Relaxed crystal structures

Mg6HgIn (P-6m2), relaxed in r2SCAN:
{"group": "P-6m2", "cell": {"a": 6.282, "c": 5.011}, "sites": [["Mg", "3j", 0.5003, 0.4997, 0], ["Mg", "3k", 0.8355, 0.1645, 0.5], ["Hg", "1a", 0, 0, 0], ["In", "1d", "1/3", "2/3", 0.5]]}

LaMgIn (P-62m), relaxed in r2SCAN:
{"group": "P-62m", "cell": {"a": 7.842, "c": 4.852}, "sites": [["La", "3f", 0.5711, 0, 0], ["Mg", "3g", 0.2402, 0, 0.5], ["In", "2d", "1/3", "2/3", 0.5], ["In", "1a", 0, 0, 0]]}

Sr6Mg20In3 (R-3m), relaxed in r2SCAN:
{"group": "R-3m", "cell": {"a": 10.448, "c": 25.565}, "sites": [["Sr", "18h", 0.139, 0.861, 0.0679], ["In", "9e", 0.5, 0, 0], ["Mg", "9d", 0.5, 0, 0.5], ["Mg", "3b", 0, 0, 0.5], ["Mg", "6c", 0, 0, 0.1751], ["Mg", "18h", 0.7664, 0.2336, 0.0581], ["Mg", "6c", 0, 0, 0.3775], ["Mg", "18h", 0.4966, 0.5034, 0.1267]]}

Ca6Mg20In3 (R-3m), relaxed in r2SCAN:
{"group": "R-3m", "cell": {"a": 10.212, "c": 25.04}, "sites": [["Ca", "18h", 0.1364, 0.8636, 0.0672], ["In", "9e", 0.5, 0, 0], ["Mg", "9d", 0.5, 0, 0.5], ["Mg", "3b", 0, 0, 0.5], ["Mg", "6c", 0, 0, 0.1721], ["Mg", "18h", 0.77, 0.23, 0.0576], ["Mg", "6c", 0, 0, 0.3789], ["Mg", "18h", 0.4948, 0.5052, 0.1273]]}

Ca6Mg20In3H (R-3m), no spin, relaxed in r2SCAN:
{"group": "R-3m", "cell": {"a": 10.159, "c": 24.979}, "sites": [["Ca", "18h", 0.1317, 0.8683, 0.0653], ["In", "9e", 0.5, 0, 0], ["Mg", "9d", 0.5, 0, 0.5], ["Mg", "3b", 0, 0, 0.5], ["Mg", "6c", 0, 0, 0.1724], ["Mg", "18h", 0.7693, 0.2307, 0.0579], ["Mg", "6c", 0, 0, 0.3791], ["Mg", "18h", 0.4943, 0.5057, 0.1273], ["H", "3a", 0, 0, 0]]}

Ba6Mg20In3 (R-3m), relaxed in r2SCAN:
{"group": "R-3m", "cell": {"a": 10.679, "c": 26.062}, "sites": [["Ba", "18h", 0.1423, 0.8577, 0.0694], ["In", "9e", 0.5, 0, 0], ["Mg", "9d", 0.5, 0, 0.5], ["Mg", "3b", 0, 0, 0.5], ["Mg", "6c", 0, 0, 0.1778], ["Mg", "18h", 0.7635, 0.2365, 0.0582], ["Mg", "6c", 0, 0, 0.3763], ["Mg", "18h", 0.4985, 0.5015, 0.1256]]}

La6Mg20In3 (R-3m), relaxed in r2SCAN:
{"group": "R-3m", "cell": {"a": 10.236, "c": 25.063}, "sites": [["La", "18h", 0.1369, 0.8631, 0.0658], ["In", "9e", 0.5, 0, 0], ["Mg", "9d", 0.5, 0, 0.5], ["Mg", "3b", 0, 0, 0.5], ["Mg", "6c", 0, 0, 0.1711], ["Mg", "18h", 0.7701, 0.2299, 0.0581], ["Mg", "6c", 0, 0, 0.3782], ["Mg", "18h", 0.4956, 0.5044, 0.1274]]}

Ba6Mg20In3 (Imm2), relaxed in r2SCAN:
{"group": "Imm2", "cell": {"a": 10.767, "b": 15, "c": 10.609}, "sites": [["Ba", "4c", 0.2897, 0, 0], ["Ba", "4c", 0.2924, 0, 0.4151], ["Ba", "4d", 0, 0.2853, 0.708], ["Mg", "2a", 0, 0, 0.7062], ["Mg", "2b", 0, 0.5, 0.2061], ["Mg", "4d", 0, 0.1206, 0.4574], ["Mg", "4d", 0, 0.1218, 0.9557], ["Mg", "4d", 0, 0.3228, 0.3503], ["Mg", "8e", 0.145, 0.177, 0.2049], ["Mg", "8e", 0.2485, 0.1218, 0.7067], ["Mg", "8e", 0.2495, 0.2499, 0.9567], ["In", "2a", 0, 0, 0.2062], ["In", "4d", 0, 0.3229, 0.0571]]}

Ba6Mg19In4 (F-43m), relaxed in r2SCAN:
{"group": "F-43m", "cell": {"a": 15.083}, "sites": [["Ba", "24f", 0.2096, 0, 0], ["Mg", "4b", 0.5, 0.5, 0.5], ["Mg", "24g", 0.0012, 0.25, 0.25], ["In", "16e", 0.1734, 0.1734, 0.1734], ["Mg", "16e", 0.8228, 0.8228, 0.8228], ["Mg", "16e", 0.3762, 0.3762, 0.3762], ["Mg", "16e", 0.6232, 0.6232, 0.6232]]}

Nd6Mg20In3 (R-3m), relaxed in r2SCAN:
{"group": "R-3m", "cell": {"a": 10.106, "c": 24.85}, "sites": [["Nd", "18h", 0.13, 0.87, 0.067], ["Mg", "9e", 0.5, 0, 0], ["In", "9d", 0.5, 0, 0.5], ["Mg", "3b", 0, 0, 0.5], ["Mg", "6c", 0, 0, 0.1724], ["Mg", "18h", 0.7726, 0.2274, 0.0565], ["Mg", "6c", 0, 0, 0.3799], ["Mg", "18h", 0.494, 0.506, 0.1251]]}

BaMgIn (P4/nmm), relaxed in r2SCAN:
{"group": "P4/nmm", "origin": 2, "cell": {"a": 5.005, "c": 8.261}, "sites": [["Mg", "2a", 0.75, 0.25, 0], ["Ba", "2c", 0.25, 0.25, 0.6688], ["In", "2c", 0.25, 0.25, 0.2045]]}

Ba6Mg19In4 (F-43m), relaxed in BEEF-vdW:
{"group": "F-43m", "cell": {"a": 15.167}, "sites": [["Ba", "24f", 0.2104, 0, 0], ["Mg", "4b", 0.5, 0.5, 0.5], ["Mg", "24g", -0.0003, 0.25, 0.25], ["In", "16e", 0.1723, 0.1723, 0.1723], ["Mg", "16e", 0.8234, 0.8234, 0.8234], ["Mg", "16e", 0.3776, 0.3776, 0.3776], ["Mg", "16e", 0.6228, 0.6228, 0.6228]]}

Ba6Mg19In4 (P1), relaxed in r2SCAN:
{"group": "P1", "cell": {"a": 10.588, "b": 10.605, "c": 10.616, "alpha": 60.46, "beta": 60.69, "gamma": 60.41}, "sites": [["Ba", "1a", 0, 0, 0], ["Ba", "1a", 0.0023, 0.4092, 0.0029], ["Ba", "1a", 0.0066, 0.994, 0.4215], ["Ba", "1a", 0.5764, 0.4185, 0.9951], ["Ba", "1a", 0.5808, 1.0003, 0.4176], ["Ba", "1a", 0.583, 0.4114, 0.4203], ["Mg", "1a", 0.1641, 0.5864, 0.0786], ["Mg", "1a", 0.1691, 0.0748, 0.5893], ["Mg", "1a", 0.1678, 0.5801, 0.5886], ["Mg", "1a", 0.2585, 0.383, 0.3848], ["Mg", "1a", 0.2916, 0.2055, 0.2092], ["Mg", "1a", 0.2916, 0.7046, 0.2101], ["Mg", "1a", 0.2907, 0.7052, 0.7112], ["Mg", "1a", 0.4115, 0.335, 0.8312], ["Mg", "1a", 0.4121, 0.8342, 0.832], ["Mg", "1a", 0.4186, 0.8237, 0.3435], ["Mg", "1a", 0.6091, 0.0309, 0.7438], ["Mg", "1a", 0.6107, 0.7408, 0.0339], ["Mg", "1a", 0.662, 0.5849, 0.5826], ["Mg", "1a", 0.7897, 0.7065, 0.7102], ["Mg", "1a", 0.7901, 0.206, 0.7098], ["Mg", "1a", 0.7912, 0.7053, 0.21], ["Mg", "1a", 0.9211, 0.8261, 0.8356], ["Mg", "1a", 0.9675, 0.6729, 0.3872], ["Mg", "1a", 0.9679, 0.3818, 0.6784], ["In", "1a", 0.2932, 0.2084, 0.7029], ["In", "1a", 0.3128, 0.0295, 0.0409], ["In", "1a", 0.6136, 0.0329, 0.0351], ["In", "1a", 0.9684, 0.3795, 0.3865]]}

Ba6Mg19In4 (C2/m), relaxed in r2SCAN:
{"group": "C2/m", "cell": {"a": 18.63, "b": 10.61, "c": 10.587, "beta": 125.75}, "sites": [["Ba", "4i", 0.205, 0, 0.2042], ["Ba", "8j", -0.0005, 0.2112, 0.2136], ["In", "4e", 0.25, 0.25, 0], ["In", "4i", 0.1753, 0, 0.53], ["Mg", "2b", 0, 0.5, 0], ["Mg", "4f", 0.25, 0.25, 0.5], ["Mg", "2c", 0, 0, 0.5], ["Mg", "2d", 0, 0.5, 0.5], ["Mg", "4i", 0.8233, 0, 0.1766], ["Mg", "8j", 0.1776, 0.354, 0.1765], ["Mg", "4i", 0.3747, 0, 0.1306], ["Mg", "4i", 0.6252, 0, 0.3798], ["Mg", "8j", 0.8739, 0.2562, 0.3723]]}
